Relaxed structures from a DFT study of these cases:
- TiCl4 adsorbed on a full inhibitor layer of acetylacetone (enol) (bound by Hacac → C5H7O2* + ½ H2; 3.4 per nm²) on bare TiN(100)
- the reaction TiCl4 → TiCl3* + Cl* at a full inhibitor layer of acetylacetone (enol) (bound by Hacac → C5H7O2* + ½ H2; 3.4 per nm²) on bare TiN(100)
- the reaction [C5H7O2]* + TiCl4 → Cl* + [C5H7O2]TiCl3* at a full inhibitor layer of acetylacetone (enol) (bound by Hacac → C5H7O2* + ½ H2; 3.4 per nm²) on bare TiN(100)
- TiCl4 adsorbed on a full inhibitor layer of acetylacetone (enol) (bound by Hacac → C5H7O2* + ½ H2; 3.4 per nm²), less one molecule per cell, on bare TiN(100)
- the reaction TiCl4 → TiCl3* + Cl* at a full inhibitor layer of acetylacetone (enol) (bound by Hacac → C5H7O2* + ½ H2; 3.4 per nm²), less one molecule per cell, on bare TiN(100)
- the reaction TiCl4 → TiCl4* (between the inhibitors) at a full inhibitor layer of acetylacetone (enol) (bound by Hacac → C5H7O2* + ½ H2; 3.4 per nm²), less one molecule per cell, on bare TiN(100)
- the reaction [C5H7O2]* + TiCl4 → Cl* + [C5H7O2]TiCl3* at a full inhibitor layer of acetylacetone (enol) (bound by Hacac → C5H7O2* + ½ H2; 3.4 per nm²), less one molecule per cell, on bare TiN(100)

They can include metastable forms and reference structures, such as a clean host or a free molecule. Learned potentials proposed many of the starting structures, and made any amorphous part.

A slab (C30Cl4H42N80O12Ti81), relaxed in r2SCAN+rVV10 with the first 80 atoms held:
249
Lattice="13.3585 0 0 0 13.3585 0 0 0 30" pbc="T T F"
N 0 0 6
N 6.679 0 6
Ti 4.676 0.668 6
Ti 11.355 0.668 6
N 2.672 1.336 6
N 9.351 1.336 6
Ti 0.668 2.004 6
Ti 7.347 2.004 6
N 5.343 2.672 6
N 12.023 2.672 6
Ti 3.34 3.34 6
Ti 10.019 3.34 6
N 1.336 4.008 6
N 8.015 4.008 6
Ti 6.011 4.676 6
Ti 12.691 4.676 6
N 4.008 5.343 6
N 10.687 5.343 6
Ti 2.004 6.011 6
Ti 8.683 6.011 6
N 0 6.679 6
N 6.679 6.679 6
Ti 4.676 7.347 6
Ti 11.355 7.347 6
N 2.672 8.015 6
N 9.351 8.015 6
Ti 0.668 8.683 6
Ti 7.347 8.683 6
N 5.343 9.351 6
N 12.023 9.351 6
Ti 3.34 10.019 6
Ti 10.019 10.019 6
N 1.336 10.687 6
N 8.015 10.687 6
Ti 6.011 11.355 6
Ti 12.691 11.355 6
N 4.008 12.023 6
N 10.687 12.023 6
Ti 2.004 12.691 6
Ti 8.683 12.691 6
Ti 0 0 8.112
Ti 6.679 0 8.112
N 4.676 0.668 8.112
N 11.355 0.668 8.112
Ti 2.672 1.336 8.112
Ti 9.351 1.336 8.112
N 0.668 2.004 8.112
N 7.347 2.004 8.112
Ti 5.343 2.672 8.112
Ti 12.023 2.672 8.112
N 3.34 3.34 8.112
N 10.019 3.34 8.112
Ti 1.336 4.008 8.112
Ti 8.015 4.008 8.112
N 6.011 4.676 8.112
N 12.691 4.676 8.112
Ti 4.008 5.343 8.112
Ti 10.687 5.343 8.112
N 2.004 6.011 8.112
N 8.683 6.011 8.112
Ti 0 6.679 8.112
Ti 6.679 6.679 8.112
N 4.676 7.347 8.112
N 11.355 7.347 8.112
Ti 2.672 8.015 8.112
Ti 9.351 8.015 8.112
N 0.668 8.683 8.112
N 7.347 8.683 8.112
Ti 5.343 9.351 8.112
Ti 12.023 9.351 8.112
N 3.34 10.019 8.112
N 10.019 10.019 8.112
Ti 1.336 10.687 8.112
Ti 8.015 10.687 8.112
N 6.011 11.355 8.112
N 12.691 11.355 8.112
Ti 4.008 12.023 8.112
Ti 10.687 12.023 8.112
N 2.004 12.691 8.112
N 8.683 12.691 8.112
N -0.001 0.002 10.243
N 6.678 0.002 10.242
Ti 4.64 0.658 10.219
Ti 11.321 0.657 10.219
Ti 0.701 2.003 10.229
Ti 7.379 2.003 10.226
N 5.343 2.672 10.239
N 12.023 2.672 10.239
Ti 3.308 3.337 10.23
Ti 9.988 3.337 10.228
Ti 6.045 4.687 10.215
Ti 12.725 4.686 10.216
N 4.008 5.341 10.241
N 10.688 5.341 10.241
Ti 1.982 6.022 10.224
Ti 8.662 6.022 10.222
Ti 4.671 7.353 10.231
Ti 11.351 7.353 10.231
Ti 0.695 8.667 10.224
Ti 7.375 8.668 10.222
N 5.343 9.351 10.241
N 12.023 9.351 10.242
Ti 3.312 10.036 10.223
Ti 9.993 10.036 10.223
Ti 6.017 11.349 10.232
Ti 12.697 11.35 10.233
Ti 2.025 12.683 10.229
Ti 8.705 12.681 10.225
N 2.673 1.333 10.27
N 9.352 1.333 10.265
N 1.336 4.01 10.261
N 8.015 4.01 10.26
N 6.672 6.685 10.259
N 13.351 6.685 10.261
N 2.678 8.016 10.261
N 9.358 8.016 10.261
N 1.33 10.687 10.264
N 8.009 10.686 10.262
N 4.015 12.017 10.26
N 10.695 12.017 10.262
Ti 5.341 2.673 12.208
Ti 12.02 2.673 12.207
Ti 4.007 5.351 12.219
Ti 10.686 5.352 12.218
Ti 5.344 9.35 12.221
Ti 12.023 9.35 12.222
Ti 6.678 13.35 12.218
Ti 0.001 13.352 12.22
N 4.701 0.674 12.323
N 11.38 0.675 12.322
N 0.654 1.997 12.348
N 7.331 1.996 12.343
N 5.985 4.672 12.309
N 12.664 4.67 12.312
N 2.019 6.009 12.3
N 8.698 6.009 12.298
N 4.672 7.346 12.327
N 11.352 7.346 12.327
N 0.655 8.686 12.295
N 7.335 8.686 12.291
N 3.353 10.012 12.296
N 10.033 10.014 12.295
N 6.015 11.353 12.326
N 12.693 11.355 12.329
N 1.99 12.695 12.308
N 8.668 12.691 12.3
Ti 2.677 1.332 12.434
Ti 9.348 1.333 12.418
N 3.358 3.351 12.357
N 10.035 3.35 12.356
Ti 1.342 4.004 12.401
Ti 8.02 4.006 12.399
Ti 0.005 6.674 12.409
Ti 6.685 6.676 12.405
Ti 2.676 8.018 12.427
Ti 9.356 8.018 12.426
Ti 1.334 10.681 12.431
Ti 8.014 10.682 12.431
Ti 4.003 12.024 12.409
Ti 10.684 12.025 12.415
O 2.848 1.246 14.418
O 9.49 1.208 14.382
O 1.117 4.167 14.37
O 7.783 4.169 14.363
O 13.284 6.741 14.393
O 6.608 6.753 14.384
O 2.627 8.042 14.371
O 9.309 8.043 14.366
O 1.352 10.642 14.377
O 8.033 10.637 14.371
O 4.047 11.988 14.368
O 10.723 11.994 14.38
H 5.769 2.147 15.122
H 12.485 2.135 15.056
C 6.897 3.949 15.25
H 7.493 1.895 15.344
C 0.233 3.943 15.259
H 0.835 1.892 15.361
H 10.282 3.442 15.39
C 3.462 1.293 15.534
C 10.137 1.323 15.474
C 6.156 6.319 15.49
C 12.842 6.309 15.503
C 6.658 2.523 15.644
C 13.341 2.512 15.629
H 3.524 3.424 15.618
C 2.337 8.112 15.606
C 9.02 8.11 15.602
C 1.485 10.481 15.629
C 8.172 10.481 15.625
C 4.334 12.298 15.563
C 10.999 12.334 15.571
C 6.158 4.968 15.867
C 12.861 4.959 15.889
H 4.926 8.003 15.94
H 11.61 7.995 15.94
H 5.554 10.581 15.909
H 3.287 6.228 15.958
H 9.954 6.216 15.952
H 12.211 10.62 15.97
H 0.5 12.343 16.021
H 7.175 12.336 16.024
C 4.164 0.222 16.106
C 10.835 0.272 16.082
C 10.087 2.665 16.135
C 1.869 9.275 16.236
C 8.558 9.275 16.232
C 3.369 2.584 16.3
H 1.605 6.285 16.44
H 8.276 6.289 16.435
C 2.531 6.864 16.419
C 9.206 6.861 16.412
C 5.657 7.364 16.44
C 12.331 7.352 16.448
C 4.804 11.174 16.436
H 9.083 2.855 16.518
C 11.458 11.229 16.475
C 1.23 11.684 16.493
C 7.919 11.684 16.484
H 3.956 10.508 16.621
H 2.153 12.259 16.597
H 8.834 12.273 16.572
H 6.458 2.419 16.711
H 13.075 2.394 16.68
H 2.365 2.699 16.715
H 6.501 8.008 16.701
H 13.172 7.992 16.726
H 10.606 10.57 16.667
H 5.617 4.706 16.767
H 12.307 4.692 16.782
H 10.787 2.746 16.962
H 4.547 0.378 17.107
H 11.211 0.458 17.081
H 4.083 2.626 17.12
H 5.235 6.941 17.348
H 11.891 6.925 17.347
H 1.814 9.245 17.318
H 8.504 9.246 17.314
H 9.476 7.077 17.445
H 5.198 11.518 17.39
H 11.839 11.597 17.425
H 2.804 7.088 17.45
H 0.896 11.408 17.492
H 7.61 11.414 17.493
Cl 8.298 0.891 18.832
Cl 8.188 4.471 18.906
Cl 11.313 2.755 19.648
Ti 9.097 2.687 19.872
Cl 8.554 2.624 22.001

A slab (C30Cl4H42N80O12Ti81), relaxed in r2SCAN+rVV10 with the first 80 atoms held:
249
Lattice="13.3585 0 0 0 13.3585 0 0 0 30" pbc="T T F"
N 0 0 6
N 6.679 0 6
Ti 4.676 0.668 6
Ti 11.355 0.668 6
N 2.672 1.336 6
N 9.351 1.336 6
Ti 0.668 2.004 6
Ti 7.347 2.004 6
N 5.343 2.672 6
N 12.023 2.672 6
Ti 3.34 3.34 6
Ti 10.019 3.34 6
N 1.336 4.008 6
N 8.015 4.008 6
Ti 6.011 4.676 6
Ti 12.691 4.676 6
N 4.008 5.343 6
N 10.687 5.343 6
Ti 2.004 6.011 6
Ti 8.683 6.011 6
N 0 6.679 6
N 6.679 6.679 6
Ti 4.676 7.347 6
Ti 11.355 7.347 6
N 2.672 8.015 6
N 9.351 8.015 6
Ti 0.668 8.683 6
Ti 7.347 8.683 6
N 5.343 9.351 6
N 12.023 9.351 6
Ti 3.34 10.019 6
Ti 10.019 10.019 6
N 1.336 10.687 6
N 8.015 10.687 6
Ti 6.011 11.355 6
Ti 12.691 11.355 6
N 4.008 12.023 6
N 10.687 12.023 6
Ti 2.004 12.691 6
Ti 8.683 12.691 6
Ti 0 0 8.112
Ti 6.679 0 8.112
N 4.676 0.668 8.112
N 11.355 0.668 8.112
Ti 2.672 1.336 8.112
Ti 9.351 1.336 8.112
N 0.668 2.004 8.112
N 7.347 2.004 8.112
Ti 5.343 2.672 8.112
Ti 12.023 2.672 8.112
N 3.34 3.34 8.112
N 10.019 3.34 8.112
Ti 1.336 4.008 8.112
Ti 8.015 4.008 8.112
N 6.011 4.676 8.112
N 12.691 4.676 8.112
Ti 4.008 5.343 8.112
Ti 10.687 5.343 8.112
N 2.004 6.011 8.112
N 8.683 6.011 8.112
Ti 0 6.679 8.112
Ti 6.679 6.679 8.112
N 4.676 7.347 8.112
N 11.355 7.347 8.112
Ti 2.672 8.015 8.112
Ti 9.351 8.015 8.112
N 0.668 8.683 8.112
N 7.347 8.683 8.112
Ti 5.343 9.351 8.112
Ti 12.023 9.351 8.112
N 3.34 10.019 8.112
N 10.019 10.019 8.112
Ti 1.336 10.687 8.112
Ti 8.015 10.687 8.112
N 6.011 11.355 8.112
N 12.691 11.355 8.112
Ti 4.008 12.023 8.112
Ti 10.687 12.023 8.112
N 2.004 12.691 8.112
N 8.683 12.691 8.112
N -0.001 0.003 10.242
N 6.679 0.003 10.241
Ti 4.641 0.657 10.217
Ti 11.321 0.657 10.217
Ti 0.699 2.009 10.234
Ti 7.379 2.01 10.232
N 5.344 2.672 10.237
N 12.023 2.672 10.237
Ti 3.306 3.338 10.23
Ti 9.986 3.338 10.229
Ti 6.047 4.686 10.22
Ti 12.726 4.685 10.223
N 4.008 5.341 10.241
N 10.688 5.341 10.241
Ti 1.981 6.019 10.23
Ti 8.66 6.019 10.23
Ti 4.669 7.353 10.232
Ti 11.349 7.352 10.233
Ti 0.695 8.667 10.226
Ti 7.374 8.666 10.225
N 5.343 9.351 10.24
N 12.022 9.351 10.241
Ti 3.311 10.033 10.224
Ti 9.991 10.032 10.224
Ti 6.015 11.35 10.231
Ti 12.695 11.35 10.232
Ti 2.026 12.681 10.227
Ti 8.706 12.679 10.225
N 2.672 1.333 10.263
N 9.351 1.332 10.26
N 1.335 4.011 10.272
N 8.015 4.011 10.271
N 6.672 6.685 10.261
N 13.351 6.685 10.262
N 2.677 8.015 10.264
N 9.356 8.014 10.264
N 1.329 10.687 10.263
N 8.009 10.686 10.262
N 4.015 12.016 10.259
N 10.694 12.016 10.259
Ti 5.35 2.671 12.208
Ti 12.027 2.671 12.21
Ti 4.007 5.352 12.216
Ti 10.686 5.352 12.217
Ti 5.342 9.352 12.219
Ti 12.022 9.352 12.22
Ti 0.002 13.352 12.222
Ti 6.681 13.351 12.22
N 4.703 0.672 12.305
N 11.381 0.67 12.303
N 3.355 3.347 12.341
N 10.03 3.346 12.335
N 5.986 4.669 12.322
N 12.665 4.669 12.324
N 2.018 6.01 12.307
N 8.696 6.009 12.307
N 4.671 7.349 12.325
N 11.351 7.348 12.326
N 0.654 8.691 12.299
N 7.333 8.69 12.297
N 3.352 10.015 12.293
N 10.031 10.014 12.292
N 6.015 11.356 12.328
N 12.694 11.357 12.327
N 1.99 12.695 12.305
N 8.669 12.691 12.302
Ti 2.667 1.341 12.399
Ti 9.342 1.34 12.393
N 0.653 1.993 12.364
N 7.332 1.992 12.362
Ti 1.334 4.011 12.438
Ti 8.011 4.012 12.437
Ti 0.003 6.677 12.416
Ti 6.681 6.678 12.413
Ti 2.671 8.022 12.437
Ti 9.35 8.02 12.438
Ti 1.329 10.684 12.433
Ti 8.008 10.683 12.431
Ti 4 12.028 12.401
Ti 10.68 12.026 12.402
O 2.949 1.18 14.377
O 9.611 1.16 14.365
O 1.21 4.102 14.417
O 7.881 4.102 14.419
O 6.642 6.7 14.363
O 13.326 6.702 14.369
O 2.663 8.064 14.382
O 9.344 8.052 14.383
O 1.394 10.666 14.376
O 8.075 10.651 14.37
O 4.088 11.94 14.388
O 10.77 11.918 14.388
H 11.817 3.123 14.777
H 5.117 3.144 14.898
C 10.597 1.4 15.137
H 10.123 3.491 15.124
C 3.905 1.404 15.187
H 3.415 3.491 15.218
C 10.949 2.835 15.391
C 4.241 2.837 15.488
C 4.6 12.385 15.461
C 11.282 12.387 15.453
C 0.67 4.081 15.571
C 7.375 4.1 15.588
C 6.43 6.426 15.582
C 13.109 6.415 15.585
C 9.268 8.245 15.637
C 2.58 8.253 15.635
C 1.728 10.623 15.601
C 8.418 10.615 15.593
H 0.77 1.955 15.724
C 4.65 0.388 15.802
C 11.349 0.396 15.757
H 7.624 1.988 15.8
H 5.211 8.146 15.919
H 11.901 8.14 15.94
H 5.847 10.71 15.885
H 12.514 10.716 15.941
H 0.833 12.539 15.92
H 7.517 12.528 15.911
H 3.592 6.409 16.033
H 10.266 6.391 16.039
C 6.671 5.172 16.158
C 13.336 5.152 16.15
C 2.221 9.47 16.233
C 8.913 9.466 16.229
C 0.849 2.826 16.377
C 7.622 2.88 16.427
H 11.261 3.003 16.422
C 5.978 7.57 16.439
C 5.129 11.35 16.403
C 11.796 11.378 16.431
C 1.552 11.88 16.405
C 8.246 11.874 16.39
H 9.185 12.429 16.432
H 4.531 2.978 16.53
C 2.866 7.067 16.512
C 9.555 7.064 16.519
C 12.658 7.548 16.456
H 2.497 12.426 16.457
H 5.272 0.667 16.643
H 11.974 0.686 16.593
H 1.95 6.486 16.643
H 0.152 8.213 16.621
H 6.828 8.244 16.585
H 8.635 6.494 16.67
H 4.294 10.704 16.689
H 10.955 10.748 16.73
H 1.853 2.805 16.81
H 8.611 2.948 16.891
H 0.136 2.76 17.197
H 6.897 2.784 17.235
H 13.009 5.014 17.173
H 6.379 5.052 17.194
H 2.311 9.518 17.312
H 9.011 9.521 17.307
H 5.58 11.778 17.295
H 12.235 11.838 17.312
H 5.615 7.248 17.413
H 12.285 7.209 17.42
H 1.239 11.669 17.427
H 7.953 11.668 17.419
H 3.219 7.363 17.499
H 9.924 7.362 17.499
Cl 9.204 0.784 18.95
Cl 10.933 3.939 18.971
Cl 12.798 0.833 19.293
Ti 10.911 1.882 19.845
Cl 10.701 1.991 22.032

A slab (C30Cl4H42N80O12Ti81, net moment 0.6 μB), relaxed in r2SCAN+rVV10 with the first 80 atoms held:
249
Lattice="13.3585 0 0 0 13.3585 0 0 0 30" pbc="T T F"
N 0 0 6
N 6.679 0 6
Ti 4.676 0.668 6
Ti 11.355 0.668 6
N 2.672 1.336 6
N 9.351 1.336 6
Ti 0.668 2.004 6
Ti 7.347 2.004 6
N 5.343 2.672 6
N 12.023 2.672 6
Ti 3.34 3.34 6
Ti 10.019 3.34 6
N 1.336 4.008 6
N 8.015 4.008 6
Ti 6.011 4.676 6
Ti 12.691 4.676 6
N 4.008 5.343 6
N 10.687 5.343 6
Ti 2.004 6.011 6
Ti 8.683 6.011 6
N 0 6.679 6
N 6.679 6.679 6
Ti 4.676 7.347 6
Ti 11.355 7.347 6
N 2.672 8.015 6
N 9.351 8.015 6
Ti 0.668 8.683 6
Ti 7.347 8.683 6
N 5.343 9.351 6
N 12.023 9.351 6
Ti 3.34 10.019 6
Ti 10.019 10.019 6
N 1.336 10.687 6
N 8.015 10.687 6
Ti 6.011 11.355 6
Ti 12.691 11.355 6
N 4.008 12.023 6
N 10.687 12.023 6
Ti 2.004 12.691 6
Ti 8.683 12.691 6
Ti 0 0 8.112
Ti 6.679 0 8.112
N 4.676 0.668 8.112
N 11.355 0.668 8.112
Ti 2.672 1.336 8.112
Ti 9.351 1.336 8.112
N 0.668 2.004 8.112
N 7.347 2.004 8.112
Ti 5.343 2.672 8.112
Ti 12.023 2.672 8.112
N 3.34 3.34 8.112
N 10.019 3.34 8.112
Ti 1.336 4.008 8.112
Ti 8.015 4.008 8.112
N 6.011 4.676 8.112
N 12.691 4.676 8.112
Ti 4.008 5.343 8.112
Ti 10.687 5.343 8.112
N 2.004 6.011 8.112
N 8.683 6.011 8.112
Ti 0 6.679 8.112
Ti 6.679 6.679 8.112
N 4.676 7.347 8.112
N 11.355 7.347 8.112
Ti 2.672 8.015 8.112
Ti 9.351 8.015 8.112
N 0.668 8.683 8.112
N 7.347 8.683 8.112
Ti 5.343 9.351 8.112
Ti 12.023 9.351 8.112
N 3.34 10.019 8.112
N 10.019 10.019 8.112
Ti 1.336 10.687 8.112
Ti 8.015 10.687 8.112
N 6.011 11.355 8.112
N 12.691 11.355 8.112
Ti 4.008 12.023 8.112
Ti 10.687 12.023 8.112
N 2.004 12.691 8.112
N 8.683 12.691 8.112
N -0.001 0.003 10.242
N 6.678 0.002 10.241
Ti 4.639 0.657 10.22
Ti 11.32 0.657 10.219
Ti 0.702 2.004 10.23
Ti 7.379 2.004 10.226
N 5.343 2.672 10.238
N 12.023 2.672 10.239
Ti 3.308 3.336 10.23
Ti 9.988 3.337 10.228
Ti 6.046 4.687 10.215
Ti 12.726 4.686 10.216
N 4.009 5.341 10.24
N 10.688 5.341 10.24
Ti 1.982 6.022 10.224
Ti 8.661 6.022 10.222
Ti 4.671 7.353 10.23
Ti 11.351 7.353 10.231
Ti 0.695 8.667 10.224
Ti 7.375 8.668 10.221
N 5.344 9.351 10.24
N 12.023 9.351 10.241
Ti 3.312 10.036 10.224
Ti 9.993 10.036 10.223
Ti 6.017 11.349 10.231
Ti 12.697 11.35 10.233
Ti 2.026 12.683 10.229
Ti 8.705 12.681 10.225
N 2.673 1.333 10.271
N 9.352 1.333 10.266
N 1.336 4.01 10.262
N 8.015 4.011 10.26
N 6.671 6.686 10.259
N 13.351 6.685 10.261
N 2.678 8.016 10.262
N 9.358 8.016 10.262
N 1.33 10.687 10.264
N 8.009 10.686 10.263
N 4.015 12.017 10.261
N 10.695 12.017 10.263
Ti 5.341 2.673 12.208
Ti 12.02 2.673 12.207
Ti 4.007 5.351 12.219
Ti 10.686 5.352 12.218
Ti 5.344 9.35 12.22
Ti 12.023 9.35 12.222
Ti 6.679 13.35 12.218
Ti 0.001 13.352 12.22
N 4.702 0.674 12.322
N 11.381 0.675 12.321
N 0.654 1.997 12.347
N 7.331 1.996 12.342
N 5.985 4.672 12.307
N 12.664 4.67 12.311
N 2.018 6.009 12.3
N 8.697 6.01 12.297
N 4.673 7.346 12.325
N 11.352 7.346 12.326
N 0.655 8.686 12.294
N 7.335 8.686 12.289
N 3.353 10.012 12.295
N 10.033 10.014 12.294
N 6.015 11.353 12.325
N 12.693 11.355 12.328
N 1.991 12.695 12.307
N 8.668 12.691 12.298
Ti 2.678 1.333 12.434
Ti 9.348 1.333 12.419
N 3.358 3.352 12.357
N 10.035 3.35 12.355
Ti 1.342 4.004 12.401
Ti 8.02 4.006 12.399
Ti 0.005 6.674 12.409
Ti 6.685 6.676 12.405
Ti 2.676 8.019 12.427
Ti 9.356 8.018 12.427
Ti 1.335 10.682 12.431
Ti 8.014 10.682 12.431
Ti 4.004 12.024 12.41
Ti 10.684 12.025 12.417
O 2.846 1.246 14.418
O 9.487 1.205 14.38
O 1.116 4.167 14.37
O 7.78 4.175 14.361
O 13.283 6.743 14.392
O 6.607 6.761 14.382
O 2.627 8.042 14.37
O 9.309 8.042 14.364
O 1.353 10.642 14.375
O 8.034 10.634 14.369
O 4.046 11.989 14.369
O 10.723 11.994 14.379
H 12.479 2.138 15.053
H 5.759 2.155 15.121
C 6.889 3.955 15.244
H 7.484 1.901 15.34
C 0.23 3.943 15.257
H 0.828 1.892 15.36
H 10.275 3.44 15.388
C 3.46 1.292 15.535
C 10.134 1.321 15.473
C 6.151 6.325 15.486
C 12.84 6.31 15.502
C 6.65 2.53 15.64
C 13.335 2.513 15.627
H 3.509 3.424 15.621
C 2.336 8.111 15.604
C 9.02 8.109 15.6
C 1.484 10.48 15.628
C 8.172 10.479 15.623
C 4.334 12.299 15.564
C 10.998 12.334 15.572
C 6.147 4.973 15.858
C 12.857 4.96 15.887
H 4.926 8.011 15.94
H 11.61 7.997 15.939
H 5.552 10.581 15.91
H 3.288 6.229 15.956
H 9.952 6.214 15.951
H 12.207 10.618 15.967
H 0.498 12.34 16.019
H 7.176 12.334 16.02
C 4.163 0.223 16.106
C 10.832 0.271 16.082
C 10.082 2.663 16.133
C 1.868 9.274 16.235
C 8.558 9.274 16.23
C 3.362 2.582 16.302
H 1.606 6.283 16.436
H 8.274 6.287 16.432
C 2.532 6.863 16.417
C 9.204 6.86 16.409
C 5.655 7.369 16.438
C 12.329 7.352 16.448
C 4.804 11.176 16.437
H 9.078 2.85 16.516
C 11.457 11.228 16.474
C 1.229 11.683 16.491
C 7.918 11.681 16.481
H 3.955 10.511 16.623
H 2.152 12.258 16.595
H 8.833 12.272 16.571
H 6.455 2.428 16.709
H 13.066 2.397 16.678
H 2.359 2.691 16.722
H 6.501 8.009 16.7
H 13.17 7.991 16.727
H 10.604 10.572 16.667
H 5.608 4.711 16.759
H 12.302 4.692 16.779
H 10.778 2.745 16.962
H 4.548 0.38 17.106
H 11.203 0.458 17.083
H 4.079 2.627 17.12
H 5.233 6.945 17.345
H 11.887 6.925 17.345
H 1.811 9.244 17.316
H 8.504 9.245 17.312
H 2.803 7.086 17.448
H 9.47 7.073 17.444
H 5.199 11.521 17.39
H 11.842 11.594 17.423
H 0.896 11.407 17.491
H 7.609 11.414 17.49
Cl 8.173 0.9 18.751
Cl 8.108 4.443 18.826
Cl 11.269 2.711 19.623
Ti 9.031 2.667 19.833
Cl 8.575 2.607 21.994
